Relaxed surfaces of GaPt3Fe4 (I4/mmm)

Miller indices refer to the conventional cell with roughly a = 5.3 Å, c = 7.7 Å. A slab's termination, or an adsorbate's site, needn't be the most stable one. Unless it was free, the lattice is the bulk crystal's, which may come from another functional.

A (101) slab (8 Fe, 2 Ga and 6 Pt atoms, net moment 26.1 μB), relaxed in r2SCAN with the first 8 atoms held:
16
Lattice="5.3402 0 0 -2.6701 4.6842 0 0 0 20.8015" pbc="T T F"
Ga 2.67 4.635 5.704
Pt 2.67 0.08 5.871
Fe -1.301 2.309 5.958
Fe 1.301 2.309 5.958
Fe 1.335 0.82 8.054
Fe 4.005 0.82 8.054
Pt 0 3.162 8.054
Pt 2.67 3.162 8.054
Ga 2.67 1.678 10.231
Pt 0 1.67 10.256
Fe -1.346 4.011 10.254
Fe 1.346 4.011 10.254
Pt 0 0.057 12.428
Pt 2.67 0.168 12.358
Fe -1.31 2.496 12.422
Fe 1.31 2.496 12.422

A (101) slab with O added as an adsorbate (24 Fe, 6 Ga, 1 O and 18 Pt atoms, net moment 79.3 μB), relaxed in r2SCAN with the first 24 atoms held:
49
Lattice="-8.0103 4.6842 0 -8.0103 -4.6842 0 0 0 20.8015" pbc="T T F"
Pt -8.01 -4.655 5.884
Fe -12.039 -2.216 5.881
Fe -9.322 -2.216 5.881
Fe -6.699 -2.216 5.881
Fe -3.981 -2.216 5.881
Pt -10.68 0.029 5.884
Pt -5.34 0.029 5.884
Pt -13.35 0.134 5.937
Pt -8.01 0.134 5.937
Pt -2.67 0.134 5.937
Fe -9.369 2.469 5.881
Fe -6.651 2.469 5.881
Ga -10.68 -3.044 8.054
Pt -8.01 -3.044 8.054
Ga -5.34 -3.044 8.054
Fe -14.686 -0.702 8.054
Fe -12.015 -0.702 8.054
Fe -9.345 -0.702 8.054
Fe -6.675 -0.702 8.054
Fe -4.005 -0.702 8.054
Fe -1.335 -0.702 8.054
Pt -10.68 1.64 8.054
Ga -8.01 1.64 8.054
Pt -5.34 1.64 8.054
Pt -10.674 -1.548 10.247
Pt -5.347 -1.548 10.247
Fe -14.682 0.751 10.238
Fe -12.01 0.769 10.22
Fe -9.341 0.767 10.23
Fe -6.68 0.767 10.23
Fe -4.01 0.769 10.22
Fe -1.339 0.751 10.238
Pt -10.682 3.109 10.247
Pt -8.01 3.142 10.219
Pt -5.339 3.109 10.247
Pt -8.01 -1.61 10.313
Fe -12.002 -2.348 12.361
Fe -4.019 -2.348 12.361
Pt -13.316 0.052 12.393
Pt -2.705 0.052 12.393
Pt -8.01 0.155 12.41
Fe -9.372 2.368 12.361
Fe -6.648 2.368 12.361
Fe -9.399 -2.277 12.467
Fe -6.622 -2.277 12.467
Ga -10.687 0.016 12.592
Ga -5.334 0.016 12.592
Ga -8.01 4.546 12.811
O -8.011 -3.049 13.518

A (101) slab with O added as an adsorbate (24 Fe, 6 Ga, 1 O and 18 Pt atoms, net moment 79.3 μB), relaxed in r2SCAN with the first 24 atoms held:
49
Lattice="-8.0103 4.6842 0 -8.0103 -4.6842 0 0 0 20.8015" pbc="T T F"
Pt -8.01 -4.655 5.884
Fe -12.039 -2.216 5.881
Fe -9.322 -2.216 5.881
Fe -6.699 -2.216 5.881
Fe -3.981 -2.216 5.881
Pt -10.68 0.029 5.884
Pt -5.34 0.029 5.884
Pt -13.35 0.134 5.937
Pt -8.01 0.134 5.937
Pt -2.67 0.134 5.937
Fe -9.369 2.469 5.881
Fe -6.651 2.469 5.881
Ga -10.68 -3.044 8.054
Pt -8.01 -3.044 8.054
Ga -5.34 -3.044 8.054
Fe -14.686 -0.702 8.054
Fe -12.015 -0.702 8.054
Fe -9.345 -0.702 8.054
Fe -6.675 -0.702 8.054
Fe -4.005 -0.702 8.054
Fe -1.335 -0.702 8.054
Pt -10.68 1.64 8.054
Ga -8.01 1.64 8.054
Pt -5.34 1.64 8.054
Pt -8.01 -1.562 10.241
Pt -10.681 -1.545 10.22
Pt -5.34 -1.545 10.22
Fe -12.016 0.766 10.216
Fe -9.355 0.767 10.229
Fe -6.665 0.767 10.229
Fe -4.005 0.766 10.216
Pt -8.01 3.115 10.247
Fe -14.7 0.757 10.263
Fe -1.321 0.757 10.263
Pt -10.677 3.096 10.28
Pt -5.343 3.096 10.28
Fe -12.016 -2.301 12.386
Fe -9.38 -2.301 12.361
Fe -6.64 -2.301 12.361
Fe -4.005 -2.301 12.386
Pt -13.294 0.128 12.399
Pt -8.01 0.067 12.396
Pt -2.727 0.128 12.399
Fe -9.388 2.393 12.473
Fe -6.633 2.393 12.473
Ga -10.668 0.004 12.627
Ga -5.353 0.004 12.627
Ga -8.01 -4.472 12.769
O -8.01 3.174 13.554

A (101) slab with O added as an adsorbate (24 Fe, 6 Ga, 1 O and 18 Pt atoms, net moment 78.8 μB), relaxed in r2SCAN with the first 24 atoms held:
49
Lattice="-8.0103 4.6842 0 -8.0103 -4.6842 0 0 0 20.8015" pbc="T T F"
Ga -10.68 -0.049 5.704
Ga -5.34 -0.049 5.704
Ga -8.01 4.635 5.704
Pt -13.35 0.08 5.871
Pt -8.01 0.08 5.871
Pt -2.67 0.08 5.871
Fe -9.311 -2.376 5.958
Fe -6.709 -2.376 5.958
Fe -11.981 2.309 5.958
Fe -9.379 2.309 5.958
Fe -6.641 2.309 5.958
Fe -4.039 2.309 5.958
Fe -9.345 -3.864 8.054
Fe -6.675 -3.864 8.054
Pt -13.35 -1.522 8.054
Pt -10.68 -1.522 8.054
Pt -8.01 -1.522 8.054
Pt -5.34 -1.522 8.054
Pt -2.67 -1.522 8.054
Fe -12.015 0.82 8.054
Fe -9.345 0.82 8.054
Fe -6.675 0.82 8.054
Fe -4.005 0.82 8.054
Pt -8.01 3.162 8.054
Ga -10.675 -3.012 10.22
Ga -5.34 -3.007 10.248
Fe -14.697 -0.664 10.217
Fe -12.004 -0.664 10.217
Fe -9.365 -0.659 10.231
Fe -1.316 -0.659 10.231
Ga -8.016 1.673 10.22
Pt -8.002 -2.987 10.282
Fe -6.654 -0.668 10.259
Fe -4.027 -0.668 10.259
Pt -10.689 1.697 10.282
Pt -5.34 1.664 10.265
Pt -13.35 0.05 12.328
Pt -8.033 0.14 12.339
Pt -2.648 0.14 12.339
Pt -8.011 -4.673 12.406
Fe -12.004 -2.224 12.416
Fe -9.346 -2.236 12.441
Pt -10.679 0.011 12.406
Fe -9.345 2.449 12.441
Fe -6.686 2.46 12.416
Fe -6.739 -2.274 12.501
Fe -3.941 -2.274 12.501
Pt -5.34 0.182 12.461
O -5.34 -1.635 13.581

A (101) slab (24 Fe, 6 Ga and 18 Pt atoms, net moment 78.1 μB), relaxed in r2SCAN with the first 24 atoms held:
48
Lattice="-8.0103 4.6842 0 -8.0103 -4.6842 0 0 0 20.8015" pbc="T T F"
Pt -8.01 -4.655 5.884
Fe -12.039 -2.216 5.881
Fe -9.322 -2.216 5.881
Fe -6.699 -2.216 5.881
Fe -3.981 -2.216 5.881
Pt -10.68 0.029 5.884
Pt -5.34 0.029 5.884
Pt -13.35 0.134 5.937
Pt -8.01 0.134 5.937
Pt -2.67 0.134 5.937
Fe -9.369 2.469 5.881
Fe -6.651 2.469 5.881
Ga -10.68 -3.044 8.054
Pt -8.01 -3.044 8.054
Ga -5.34 -3.044 8.054
Fe -14.686 -0.702 8.054
Fe -12.015 -0.702 8.054
Fe -9.345 -0.702 8.054
Fe -6.675 -0.702 8.054
Fe -4.005 -0.702 8.054
Fe -1.335 -0.702 8.054
Pt -10.68 1.64 8.054
Ga -8.01 1.64 8.054
Pt -5.34 1.64 8.054
Pt -13.351 -1.552 10.246
Pt -10.681 -1.551 10.234
Pt -5.34 -1.551 10.234
Pt -2.67 -1.552 10.246
Pt -8.01 -1.55 10.245
Pt -8.01 3.132 10.236
Fe -9.337 -3.905 10.256
Fe -6.684 -3.905 10.256
Fe -12.006 0.778 10.257
Fe -9.354 0.778 10.256
Fe -6.666 0.778 10.256
Fe -4.014 0.778 10.257
Fe -9.317 -2.402 12.339
Fe -6.704 -2.402 12.339
Fe -11.99 2.284 12.342
Fe -9.377 2.283 12.342
Fe -6.643 2.283 12.342
Fe -4.03 2.284 12.342
Pt -13.35 0.043 12.435
Pt -8.01 0.049 12.432
Pt -2.671 0.043 12.435
Ga -10.679 -0.077 12.615
Ga -5.342 -0.077 12.615
Ga -8.01 4.609 12.606
